Relaxed point defects in Ba5B3O9Cl (C2221)

Each is one defect in a periodic cell, named by the atoms that it adds and removes. Nearby atoms may have rearranged, and its site needn't be the most stable one. Unless it was free, the lattice is the bulk crystal's, which may come from another functional.

Ba in place of one Cl atom (B12Ba21Cl3O36, charge +2, atomic moments summing to 0.3 μB), loosely relaxed in r2SCAN:
72
Lattice="-10.4912 0 0 -5.2456 -7.4585 7.9139 -5.2456 7.4585 7.9139" pbc="T T T"
O -5.232 -0.041 0.131
O -3.118 -0.223 1.277
O -7.324 -0.08 2.816
O -11.786 2.109 3.037
Ba -9.125 1.925 3.555
B -12.493 3.069 3.732
O -6.79 3.035 3.892
O -3.389 -2.829 3.994
B -6.625 0.006 4.014
O -5.231 0.006 3.979
O -3.33 2.814 4.097
O -6.799 -3.064 4.165
Ba -13.091 0.131 4.204
B -12.581 -3.154 4.413
Ba -9.078 -1.86 4.446
O -11.791 -2.187 4.966
O -7.264 0.06 5.235
Ba -10.403 -5.37 6.022
Ba -5.282 -2.068 6.005
Cl -10.475 0.661 5.954
Ba -5.244 2.123 5.975
Ba -10.494 5.432 5.965
O -13.714 0.068 6.744
Ba -6.605 5.606 6.698
O -14.514 5.21 6.834
O -9.203 -2.251 6.984
Ba -11.855 -1.943 7.579
B -13.743 4.362 7.61
B -8.433 -3.122 7.726
O -14.202 -3.115 7.846
O -12.358 -4.679 7.893
B -14.389 0.017 7.942
Ba -7.973 0.005 7.895
O -5.286 0.015 7.942
O -8.831 4.543 7.897
O -12.422 4.709 7.917
O -7.01 3.022 8.008
B -9.089 7.375 8
O -8.972 -4.337 8.118
O -7.115 -2.793 8.053
O -14.268 3.162 8.052
B -13.685 -4.353 8.194
B -8.391 3.249 8.158
Ba -11.902 1.99 8.282
Ba -6.646 -5.547 8.375
O -9.212 2.319 8.715
O -14.485 -5.252 8.873
O -13.716 -0.001 9.15
Cl -10.408 -0.505 9.801
Ba -6.955 5.106 9.811
Ba -10.501 -5.428 9.937
Ba -15.703 -2.122 9.909
Ba -15.644 1.948 9.941
Ba -10.723 5.354 9.935
O -7.192 0.012 10.705
O -11.752 2.38 10.846
Ba -9.095 1.926 11.352
B -12.553 3.19 11.628
Ba -12.959 0.097 11.703
O -17.246 3.149 11.827
B -12.483 -3.127 11.917
O -13.831 -2.798 11.859
B -17.008 0.024 11.916
O -15.615 0.004 11.91
O -13.865 2.821 11.924
O -17.129 -3.191 11.966
Ba -8.912 -1.896 12.133
O -11.56 -2.137 12.21
O -17.664 0.019 13.13
Cl -10.473 0.804 13.774
O -13.693 0.064 14.695
Ba -18.491 0.008 15.792

B in place of one O atom (B13Ba20Cl4O35, charge +1), relaxed in r2SCAN:
72
Lattice="-10.4912 0 0 -5.2456 -7.4585 7.9139 -5.2456 7.4585 7.9139" pbc="T T T"
O -3.269 -0.114 1.195
Cl -10.494 -0.693 1.957
O -7.28 -0.001 2.816
O -11.732 2.221 3.059
Ba -9.083 1.944 3.575
B -12.543 3.135 3.694
O -3.364 -2.815 3.816
Ba -12.989 -0.022 3.931
O -6.751 3.138 3.905
B -6.599 0.018 4.023
O -5.201 0.014 3.993
O -3.382 2.816 3.967
O -6.758 -3.089 4.125
B -12.531 -3.121 4.155
Ba -9.1 -1.931 4.393
O -11.784 -2.236 4.904
O -7.246 0.015 5.237
Ba -5.189 -2.085 5.936
Ba -5.111 2.055 5.887
Ba -10.653 5.524 5.907
Ba -10.498 -5.309 5.95
Cl -10.453 0.673 6.016
O -13.689 0.068 6.712
O -9.23 -2.33 6.946
O -14.569 5.309 6.91
Ba -6.652 5.592 7.433
Ba -11.869 -1.901 7.482
B -8.447 -3.204 7.668
B -13.805 4.447 7.675
O -14.19 -3.064 7.823
Ba -13.283 -7.381 7.893
O -10.59 -7.404 7.918
O -12.366 -4.638 7.872
Ba -7.897 -0.192 7.901
O -15.741 -0.14 7.924
B -14.36 -0.037 7.923
O -6.746 2.475 7.923
B -9.374 3.694 7.941
B -9.198 7.428 7.909
O -7.131 -2.855 7.994
B -7.941 2.957 8.003
O -14.293 3.191 7.992
O -8.972 -4.421 8.051
O -12.536 4.829 8.079
B -13.679 -4.292 8.197
Ba -11.987 2.04 8.286
Ba -6.651 -5.555 8.41
O -9.122 2.426 8.622
O -14.476 -5.161 8.913
O -13.685 -0.011 9.132
Cl -10.452 -0.529 9.839
Ba -10.534 -5.405 9.905
Ba -15.691 -2.151 9.905
Ba -15.598 1.995 9.952
Ba -10.69 5.482 9.971
O -7.249 0.049 10.602
O -11.72 2.316 10.855
Ba -9.061 1.959 11.437
B -12.504 3.147 11.632
O -17.218 3.128 11.689
B -17.101 0.047 11.826
O -17.284 -3.081 11.949
O -13.884 -2.802 11.88
O -15.707 0.008 11.867
Ba -12.995 0.018 11.86
O -13.807 2.777 11.969
B -12.549 -3.099 12.158
Ba -9.132 -1.915 12.25
O -11.765 -2.163 12.806
O -17.801 0.08 13.022
Cl -10.533 0.787 13.83
O -13.787 -0.063 14.603

B in place of one O atom (B13Ba20Cl4O35, charge +3), loosely relaxed in r2SCAN:
72
Lattice="-10.4912 0 0 -5.2456 -7.4585 7.9139 -5.2456 7.4585 7.9139" pbc="T T T"
O -3.164 -0.182 1.132
Cl -10.41 -0.708 1.957
O -7.212 0.122 2.784
O -11.775 2.148 3.042
Ba -9.191 1.873 3.498
B -12.561 3.102 3.655
O -3.36 -2.791 3.906
Ba -12.947 -0.09 3.925
O -3.419 2.827 3.917
B -6.55 0.044 4.001
O -5.148 0.002 3.969
O -6.769 -3.099 4.099
B -12.523 -3.125 4.196
Ba -9.076 -1.934 4.42
O -11.731 -2.258 4.918
O -7.198 0.025 5.213
O -7.401 3.168 5.293
Ba -10.516 -5.298 5.912
Ba -5.187 -2.117 5.923
Ba -4.943 1.94 5.913
Ba -10.671 5.458 5.89
Cl -10.386 0.728 6.066
B -7.993 3.061 6.472
O -13.669 0.069 6.749
O -14.421 5.341 6.845
O -9.238 -2.389 6.962
Ba -6.443 5.613 7.426
Ba -11.85 -1.901 7.505
B -8.423 -3.273 7.632
O -7.421 2.498 7.644
B -13.731 4.431 7.62
O -14.168 -3.082 7.822
Ba -13.194 -7.376 7.871
O -12.305 -4.626 7.949
Ba -7.914 -0.286 7.901
B -14.373 -0.02 7.943
O -5.272 -0.04 7.897
B -8.764 3.109 7.876
B -9.11 7.287 7.853
O -8.905 -4.526 7.952
O -7.117 -2.899 7.974
O -14.373 3.258 8.008
O -12.406 4.682 7.972
B -13.641 -4.297 8.208
Ba -12.031 1.981 8.349
Ba -6.58 -5.558 8.374
O -14.447 -5.19 8.885
O -9.509 3.146 8.91
O -13.741 -0.014 9.167
Ba -10.385 -5.514 9.801
Cl -10.429 -0.44 9.789
Ba -15.717 -2.116 9.861
Ba -15.688 2.022 9.94
Ba -10.619 5.405 9.99
O -7.247 0.055 10.617
O -11.765 2.269 10.898
Ba -9.109 1.996 11.428
B -12.545 3.142 11.621
O -17.244 3.121 11.697
O -13.9 -2.834 11.752
B -17.075 0.044 11.833
Ba -12.992 0.056 11.812
O -17.261 -3.128 11.895
O -15.683 -0.005 11.853
O -13.87 2.809 11.92
Ba -9.049 -1.848 12.165
B -12.756 -2.989 12.407
O -11.683 -2.235 12.584
O -17.748 0.053 13.042
Cl -10.511 0.696 13.814
O -13.735 -0.374 14.545
O -15.745 -0.022 15.802

B in place of one O atom (B13Ba20Cl4O35, charge -1), loosely relaxed in r2SCAN:
72
Lattice="-10.4912 0 0 -5.2456 -7.4585 7.9139 -5.2456 7.4585 7.9139" pbc="T T T"
O -3.263 0.008 1.208
Cl -10.555 -0.845 1.863
O -7.259 -0.03 2.769
O -11.661 2.187 3.01
Ba -8.963 2.041 3.54
B -12.461 3.068 3.71
O -3.389 -2.81 3.934
Ba -12.969 -0.028 3.928
O -6.346 2.978 3.883
B -6.57 0 3.97
O -5.177 -0.043 3.958
O -6.784 -3.081 4.117
O -3.266 2.699 4.06
B -12.558 -3.135 4.24
Ba -9.106 -1.876 4.38
O -11.77 -2.246 4.938
O -7.229 0.04 5.186
Ba -10.5 -5.32 5.923
Cl -10.496 0.701 5.895
Ba -5.249 -2.045 5.954
Ba -5.158 2.052 5.966
Ba -10.653 5.432 6.01
O -13.729 0.012 6.713
O -9.243 -2.214 6.948
O -14.457 5.185 6.891
Ba -6.758 5.456 7.228
Ba -11.923 -1.954 7.527
B -8.45 -3.115 7.627
B -13.734 4.329 7.691
O -12.376 -4.661 7.849
O -14.26 -3.147 7.788
O -10.568 -7.456 7.913
B -9.17 -7.449 7.907
O -7.127 -2.8 7.927
B -14.398 0.022 7.925
Ba -7.993 0.026 7.882
O -5.301 0.02 7.922
O -7.157 2.831 7.895
Ba -13.273 7.447 7.918
O -8.973 -4.341 7.995
O -14.258 3.099 8.037
O -9.041 4.374 7.955
O -12.451 4.674 8.117
B -13.707 -4.359 8.163
B -8.484 3.138 8.22
Ba -11.9 1.944 8.343
Ba -6.632 -5.544 8.352
O -14.472 -5.279 8.845
O -9.252 2.185 8.861
O -13.731 0.04 9.129
Ba -10.426 -5.468 9.837
Cl -10.472 -0.628 9.849
Ba -15.798 -2.032 9.888
Ba -15.781 2.09 9.902
Ba -10.523 5.356 9.944
O -7.28 -0.008 10.647
O -11.772 2.296 10.905
Ba -9.112 1.931 11.44
B -12.564 3.169 11.619
Ba -13.032 0.029 11.806
O -17.28 3.099 11.783
O -17.236 -3.129 11.941
B -17.113 0.06 11.866
O -15.729 0.121 11.88
O -13.894 2.856 11.9
B -12.285 -3.331 12.079
B -13.803 -2.798 12.067
Ba -9.054 -1.964 12.234
O -11.632 -2.188 12.609
O -17.805 0.066 13.065
Cl -10.523 0.674 13.834
O -13.757 0.053 14.611

B in place of one O atom (B13Ba20Cl4O35, charge -3), loosely relaxed in r2SCAN:
72
Lattice="-10.4912 0 0 -5.2456 -7.4585 7.9139 -5.2456 7.4585 7.9139" pbc="T T T"
Ba -7.964 -0.016 0.036
O -3.314 0.031 1.271
Cl -10.649 -0.938 1.832
O -7.239 -0.148 2.766
O -11.797 2.166 2.939
Ba -9.129 1.956 3.538
B -12.563 3.068 3.644
O -6.679 2.696 3.849
O -3.377 -2.792 3.941
Ba -13.007 -0.009 3.944
B -6.582 -0.04 3.978
O -5.185 -0.037 3.977
O -3.363 2.713 4.02
O -6.783 -3.057 4.184
B -12.544 -3.106 4.259
Ba -9.113 -1.843 4.376
O -11.787 -2.226 4.995
O -7.241 -0.044 5.196
Ba -10.483 -5.321 5.935
Ba -5.239 2.135 5.893
Ba -10.495 5.383 5.859
Ba -5.254 -1.994 5.989
Cl -10.525 0.671 5.968
O -13.716 0 6.697
O -9.27 -2.189 6.97
O -14.394 5.296 6.976
Ba -6.793 5.423 7.108
B -8.468 -3.1 7.624
Ba -11.946 -1.95 7.609
O -14.268 -3.169 7.75
B -13.714 4.374 7.727
O -12.39 -4.677 7.827
O -10.564 -7.435 7.9
B -9.174 -7.398 7.947
O -7.13 -2.816 7.866
Ba -7.947 0.013 7.903
B -14.389 0.064 7.903
O -5.287 0.073 7.907
O -7.156 2.828 7.913
O -9.009 -4.307 8.025
O -14.259 3.128 7.978
O -9.054 4.35 7.954
B -13.728 -4.386 8.128
B -8.483 3.125 8.229
O -12.441 4.672 8.215
Ba -6.683 -5.551 8.316
Ba -11.905 1.999 8.34
O -14.514 -5.319 8.763
O -9.241 2.166 8.873
O -13.711 0.105 9.104
Ba -10.505 -5.42 9.881
Ba -15.7 -2.091 9.945
Cl -10.432 -0.598 9.901
Ba -15.74 2.128 9.869
Ba -10.527 5.378 9.931
O -7.252 0.087 10.657
O -11.707 2.406 10.866
Ba -9.082 1.976 11.456
B -12.539 3.213 11.607
Ba -12.984 -0.062 11.827
O -13.874 2.883 11.836
O -17.243 3.151 11.768
O -17.311 -3.145 11.87
B -13.802 -2.765 11.946
B -17.073 0.157 11.868
O -15.692 0.199 11.874
B -12.29 -3.416 12.123
Ba -8.964 -1.882 12.293
O -11.194 -2.795 12.796
O -17.763 0.201 13.068
Cl -10.5 0.644 13.794
O -13.703 0.187 14.687

B in place of one O atom (B13Ba20Cl4O35, charge +2, atomic moments summing to 0.5 μB), loosely relaxed in r2SCAN:
72
Lattice="-10.4912 0 0 -5.2456 -7.4585 7.9139 -5.2456 7.4585 7.9139" pbc="T T T"
O -3.2 -0.102 1.155
Cl -10.423 -0.686 1.98
O -7.21 0.139 2.757
O -11.787 2.181 3.005
Ba -9.196 1.898 3.525
B -12.569 3.13 3.628
O -3.352 -2.796 3.856
Ba -12.951 -0.084 3.909
O -5.151 0.008 3.947
O -3.433 2.868 3.86
O -6.745 -3.135 4.039
B -6.551 0.037 3.973
B -12.523 -3.143 4.17
Ba -9.067 -1.955 4.406
B -7.563 4.37 4.644
O -11.735 -2.279 4.898
O -7.209 -0.028 5.178
O -7.611 3.119 5.416
Ba -10.507 -5.309 5.884
Ba -5.217 -2.095 5.908
Ba -4.926 1.999 5.899
Ba -10.632 5.492 5.875
Cl -10.504 0.668 5.983
O -13.696 0.026 6.727
B -7.811 2.947 6.79
O -14.393 5.304 6.893
O -9.22 -2.269 6.966
Ba -11.862 -1.936 7.473
Ba -6.473 5.559 7.493
B -8.43 -3.172 7.64
O -6.782 2.691 7.638
B -13.652 4.403 7.631
O -14.198 -3.1 7.786
B -9.016 3.328 7.839
Ba -13.205 -7.384 7.889
O -12.332 -4.637 7.93
B -14.393 -0.064 7.925
Ba -7.929 -0.095 7.856
O -5.288 -0.076 7.894
O -12.324 4.688 7.948
B -9.111 7.36 7.853
O -8.943 -4.42 7.956
O -7.117 -2.83 7.974
O -14.234 3.206 8.019
B -13.67 -4.31 8.19
Ba -6.61 -5.535 8.328
Ba -12.037 1.892 8.353
O -14.468 -5.197 8.881
O -9.627 2.958 8.896
O -13.747 -0.078 9.145
Ba -10.402 -5.487 9.791
Ba -15.733 -2.123 9.85
Cl -10.43 -0.535 9.806
Ba -15.702 2.039 9.884
Ba -10.564 5.396 9.932
O -7.269 0.058 10.612
O -11.788 2.184 10.915
Ba -9.122 1.99 11.406
B -12.544 3.097 11.611
O -17.252 3.095 11.69
O -13.894 -2.828 11.798
B -17.085 0.047 11.818
O -15.691 -0.003 11.826
Ba -12.998 -0.021 11.828
O -17.263 -3.116 11.916
O -13.867 2.794 11.94
Ba -9.069 -1.86 12.214
O -11.699 -2.35 12.718
O -17.742 0.056 13.039
Cl -10.492 0.679 13.812
O -13.698 -0.223 14.561
O -15.752 0.011 15.779

B in place of one O atom (B13Ba20Cl4O35, charge -2, atomic moments summing to 0.5 μB), loosely relaxed in r2SCAN:
72
Lattice="-10.4912 0 0 -5.2456 -7.4585 7.9139 -5.2456 7.4585 7.9139" pbc="T T T"
Ba -7.972 -0.002 0.028
O -3.278 0.017 1.247
Cl -10.566 -0.822 1.902
O -7.253 -0.104 2.76
O -11.78 2.204 2.953
Ba -9.089 1.977 3.505
B -12.548 3.09 3.678
O -3.374 -2.79 3.915
Ba -13.012 0.005 3.945
O -6.623 2.781 3.891
B -6.587 -0.021 3.97
O -5.191 -0.02 3.967
O -3.359 2.745 4.031
O -6.757 -3.109 4.116
B -12.542 -3.102 4.242
Ba -9.104 -1.887 4.388
O -11.78 -2.218 4.969
O -7.249 -0.034 5.186
Ba -10.485 -5.325 5.929
Ba -5.26 -2.011 5.946
Cl -10.518 0.704 5.937
Ba -5.219 2.144 5.927
Ba -10.533 5.402 5.918
O -13.733 0.019 6.697
O -9.288 -2.195 6.966
O -14.385 5.285 6.977
Ba -6.695 5.45 7.276
B -8.483 -3.103 7.619
Ba -11.956 -1.949 7.586
O -14.293 -3.171 7.727
B -13.683 4.367 7.717
O -12.4 -4.665 7.829
O -10.549 -7.446 7.899
B -9.155 -7.436 7.931
O -7.146 -2.809 7.862
Ba -7.981 0.034 7.886
B -14.409 0.052 7.902
O -5.31 0.062 7.898
O -7.149 2.828 7.916
O -9.013 4.386 7.931
O -9.011 -4.32 8.009
O -14.25 3.147 8.033
B -13.741 -4.376 8.122
O -12.377 4.643 8.125
B -8.475 3.149 8.222
Ba -6.676 -5.535 8.317
Ba -11.901 1.951 8.354
O -14.516 -5.307 8.774
O -9.257 2.211 8.866
O -13.742 0.073 9.108
Ba -10.481 -5.419 9.878
Ba -15.803 -2.049 9.886
Cl -10.43 -0.626 9.88
Ba -15.74 2.089 9.896
Ba -10.504 5.377 9.924
O -7.256 0.063 10.665
O -11.76 2.268 10.907
Ba -9.097 1.969 11.438
B -12.548 3.143 11.619
B -13.808 -2.776 11.808
Ba -12.99 -0.127 11.83
O -17.247 3.144 11.769
O -17.284 -3.136 11.946
B -17.076 0.116 11.878
O -15.692 0.143 11.887
O -13.884 2.854 11.895
B -12.294 -3.359 12.125
Ba -8.997 -1.891 12.292
O -11.315 -2.622 12.834
O -17.76 0.151 13.081
Cl -10.504 0.645 13.811
O -13.703 0.075 14.655

B in place of one Cl atom (B13Ba20Cl3O36, charge -2, atomic moments summing to 0.9 μB), relaxed in r2SCAN:
72
Lattice="-10.4912 0 0 -5.2456 -7.4585 7.9139 -5.2456 7.4585 7.9139" pbc="T T T"
Ba -8.155 -0.098 0.169
O -3.349 -0.008 1.23
B -10.496 -0.894 1.98
O -7.156 -0.007 2.732
O -11.764 2.302 3.017
Ba -9.123 1.847 3.474
B -12.562 3.179 3.701
Ba -12.836 -0.099 3.789
O -6.783 3.099 3.833
O -3.388 -2.866 3.905
B -6.533 0.002 3.965
O -5.139 -0.024 3.993
O -3.404 2.869 3.968
O -6.755 -3.112 4.071
B -12.562 -3.189 4.257
Ba -9.158 -1.931 4.306
O -11.81 -2.319 5.011
O -7.229 0.043 5.155
Ba -5.231 -2.034 5.93
Ba -5.212 2.114 5.905
Ba -10.532 -5.344 5.977
Cl -10.49 0.689 5.951
Ba -10.52 5.426 5.951
O -13.698 0.048 6.756
O -14.425 5.135 6.864
O -9.236 -2.224 7.009
Ba -11.882 -1.904 7.505
B -13.675 4.266 7.619
Ba -6.587 5.532 7.573
B -8.444 -3.124 7.687
O -14.211 -3.057 7.784
O -7.143 2.78 7.81
O -8.988 4.35 7.799
O -12.343 -4.586 7.907
B -14.397 0.019 7.944
Ba -7.964 -0.001 7.89
O -5.299 0.014 7.911
O -14.198 3.027 7.944
O -8.965 -4.357 8.047
O -7.119 -2.793 7.997
O -12.357 4.587 7.968
B -8.454 3.122 8.143
B -13.678 -4.278 8.171
Ba -6.628 -5.612 8.392
Ba -11.898 1.9 8.368
O -14.475 -5.156 8.856
O -9.232 2.227 8.853
O -13.757 -0.015 9.173
Ba -10.496 -5.424 9.889
Ba -15.745 -2.109 9.891
Cl -10.497 -0.647 9.896
Ba -15.744 2.202 9.896
Ba -10.496 5.333 9.891
O -7.239 -0.014 10.617
O -11.765 2.22 10.935
Ba -9.097 1.902 11.422
B -12.539 3.118 11.644
O -13.877 -2.797 11.792
B -17.091 0.018 11.847
O -17.287 3.028 11.85
O -15.698 0.013 11.879
Ba -13.03 -0.001 11.903
O -17.274 -3.057 12.002
O -13.85 2.779 11.982
B -12.552 -3.128 12.107
Ba -9.113 -1.902 12.284
O -11.761 -2.228 12.785
O -17.79 0.046 13.035
Cl -10.503 0.685 13.833
O -13.765 0.04 14.636
O -15.857 -0.023 15.795
B -14.462 0.001 15.825

B in place of one Cl atom (B13Ba20Cl3O36, charge -4), loosely relaxed in r2SCAN:
72
Lattice="-10.4912 0 0 -5.2456 -7.4585 7.9139 -5.2456 7.4585 7.9139" pbc="T T T"
Ba -8.224 -0.12 0.21
O -3.471 0.061 1.264
B -10.502 -0.769 1.981
O -7.035 0.062 2.701
O -11.767 2.36 3.008
Ba -9.139 1.75 3.46
Ba -12.774 -0.117 3.748
B -12.573 3.223 3.689
O -3.422 2.923 3.937
O -6.806 3.078 3.859
O -6.775 -3.111 4.028
O -3.435 -2.925 3.951
B -6.508 0.015 3.971
O -5.12 -0.04 4.076
B -12.597 -3.219 4.287
Ba -9.246 -1.955 4.273
O -11.871 -2.374 5.084
O -7.264 0.04 5.126
Ba -5.26 -2.064 5.918
Ba -5.182 2.1 5.887
Ba -10.546 -5.343 5.983
Cl -10.492 0.671 5.984
Ba -10.503 5.399 5.953
O -13.656 0.082 6.819
O -14.366 5.069 6.788
O -9.265 -2.217 7.082
Ba -11.878 -1.87 7.532
B -13.643 4.231 7.596
Ba -6.496 5.502 7.602
B -8.445 -3.126 7.715
O -14.2 -3.02 7.783
O -7.138 2.748 7.83
O -8.979 4.34 7.823
B -9.239 -7.444 7.905
O -12.321 -4.531 7.927
Ba -7.96 -0.005 7.866
O -5.296 0.001 7.889
O -14.188 3.002 7.936
O -12.317 4.531 7.935
O -8.933 -4.384 8.024
O -7.128 -2.767 8.03
B -14.397 0.024 7.973
B -13.662 -4.239 8.179
B -8.447 3.112 8.156
Ba -6.586 -5.728 8.397
Ba -11.906 1.894 8.386
O -14.461 -5.11 8.858
O -9.237 2.212 8.851
O -13.801 -0.008 9.226
Ba -10.498 -5.394 9.897
Ba -15.742 -2.141 9.893
Cl -10.5 -0.599 9.895
Ba -15.747 2.23 9.897
Ba -10.49 5.372 9.899
O -7.195 -0.003 10.57
O -11.757 2.206 10.945
Ba -9.1 1.892 11.414
B -12.551 3.115 11.624
O -13.874 -2.779 11.772
B -17.09 0.026 11.823
O -15.7 0.004 11.905
Ba -13.033 -0.002 11.923
O -13.86 2.752 11.946
O -17.3 3.006 11.87
O -17.288 -3.015 12.005
B -12.553 -3.128 12.083
Ba -9.123 -1.87 12.255
O -11.739 -2.211 12.711
O -17.833 0.078 12.977
Cl -10.492 0.658 13.797
O -13.726 0.029 14.667
O -15.873 -0.032 15.709

B in place of one Cl atom (B13Ba20Cl3O36, charge +1, atomic moments summing to 0.5 μB), loosely relaxed in r2SCAN:
72
Lattice="-10.4912 0 0 -5.2456 -7.4585 7.9139 -5.2456 7.4585 7.9139" pbc="T T T"
Ba -8.022 0.036 0.063
O -3.268 0.01 1.212
B -11.045 0.49 2.307
O -7.317 0.035 2.734
O -11.639 1.633 2.772
B -12.295 2.738 3.573
Ba -8.916 2.137 3.681
O -3.418 -2.902 3.915
B -6.651 0.035 3.948
O -3.11 2.554 3.856
O -6.499 3.267 3.875
O -6.899 -2.998 4.021
O -5.264 -0.044 3.96
Ba -13.161 -0.243 4.145
B -12.592 -3.255 4.224
Ba -9.231 -1.776 4.269
O -11.791 -2.402 4.955
O -7.322 0.164 5.149
Ba -10.551 -5.341 5.904
Ba -5.387 -2.064 5.925
Cl -10.577 0.758 5.877
Ba -10.423 5.375 5.931
Ba -5.247 2.109 6.004
O -13.738 -0.012 6.71
O -9.238 -2.103 6.864
O -14.445 5.235 7.02
Ba -11.884 -1.99 7.516
B -8.526 -3.008 7.613
O -14.277 -3.125 7.698
B -13.657 4.316 7.683
Ba -6.562 5.67 7.653
O -8.885 4.443 7.817
B -9.164 -7.442 7.91
O -12.449 -4.696 7.88
B -14.411 -0.033 7.912
Ba -8.009 0.044 7.895
O -5.315 -0.006 7.897
O -7.084 2.837 7.864
O -12.318 4.604 7.942
Ba -6.74 -5.393 8.005
O -9.114 -4.208 7.983
O -7.197 -2.732 7.969
O -14.207 3.098 8.049
B -13.763 -4.321 8.18
B -8.405 3.188 8.153
Ba -11.906 1.888 8.375
O -9.239 2.296 8.801
O -14.557 -5.101 8.992
O -13.748 -0.078 9.124
Ba -15.646 -2.11 9.837
Ba -10.452 -5.459 9.874
Ba -15.731 1.988 9.9
Ba -10.524 5.296 9.869
Cl -10.47 -0.749 9.951
O -7.239 -0.168 10.661
O -11.777 2.315 10.956
Ba -9.119 1.836 11.357
B -12.616 3.2 11.609
O -17.313 2.994 11.725
O -16.745 -3.679 11.78
O -13.654 -2.701 11.83
B -17.06 -0.117 11.87
O -15.666 -0.043 11.872
Ba -12.967 0.035 11.921
O -13.927 2.833 11.92
B -12.335 -2.993 12.186
Ba -8.994 -2.109 12.323
O -11.612 -2.117 12.956
O -17.722 -0.194 13.082
Cl -10.382 0.675 13.826
O -13.714 0.101 14.624
O -15.805 -0.021 15.798

B in place of one Cl atom (B13Ba20Cl3O36, charge -3, atomic moments summing to 0.5 μB), loosely relaxed in r2SCAN:
72
Lattice="-10.4912 0 0 -5.2456 -7.4585 7.9139 -5.2456 7.4585 7.9139" pbc="T T T"
Ba -8.274 -0.145 0.279
O -3.408 0.011 1.223
B -10.497 -0.76 1.986
O -7.095 0.011 2.741
O -11.77 2.342 2.996
Ba -9.131 1.819 3.488
Ba -12.717 -0.142 3.684
B -12.571 3.207 3.687
O -6.787 3.097 3.847
O -3.389 -2.892 3.905
O -3.418 2.912 3.939
B -6.502 0.009 3.984
O -5.11 -0.021 4.036
O -6.741 -3.123 4.053
B -12.565 -3.218 4.26
Ba -9.161 -1.942 4.321
O -11.815 -2.37 5.036
O -7.217 0.042 5.164
Ba -5.216 -2.026 5.919
Ba -5.181 2.111 5.895
Ba -10.562 -5.346 5.984
Cl -10.494 0.683 5.98
Ba -10.54 5.432 5.959
O -13.676 0.064 6.796
O -14.422 5.082 6.835
O -9.257 -2.206 7.059
Ba -11.883 -1.883 7.515
B -13.674 4.237 7.615
Ba -6.588 5.511 7.552
B -8.45 -3.118 7.702
O -14.21 -3.04 7.775
O -7.15 2.767 7.821
O -9.007 4.336 7.813
O -12.329 -4.543 7.932
Ba -7.954 -0.001 7.885
O -5.295 0.007 7.914
O -8.959 -4.363 8.033
O -7.125 -2.776 8.005
B -14.394 0.019 7.967
O -14.195 3 7.953
O -12.359 4.563 7.968
B -13.668 -4.254 8.183
B -8.462 3.111 8.151
Ba -6.609 -5.649 8.375
Ba -11.896 1.889 8.374
O -14.467 -5.122 8.872
O -9.238 2.209 8.854
O -13.773 -0.016 9.207
Ba -10.5 -5.424 9.895
Ba -15.743 -2.139 9.892
Cl -10.499 -0.636 9.893
Ba -15.745 2.192 9.892
Ba -10.495 5.361 9.893
O -7.223 -0.014 10.584
O -11.756 2.203 10.938
Ba -9.096 1.893 11.412
B -12.533 3.11 11.635
O -13.871 -2.779 11.79
B -17.093 0.021 11.824
O -17.291 3.001 11.841
O -15.701 0.009 11.877
Ba -13.038 -0.003 11.906
O -17.276 -3.037 12.01
O -13.845 2.766 11.967
B -12.546 -3.119 12.093
Ba -9.113 -1.888 12.279
O -11.741 -2.204 12.735
O -17.811 0.064 12.995
Cl -10.5 0.679 13.814
O -13.775 0.037 14.628
O -15.884 -0.018 15.754
B -14.492 0.008 15.807
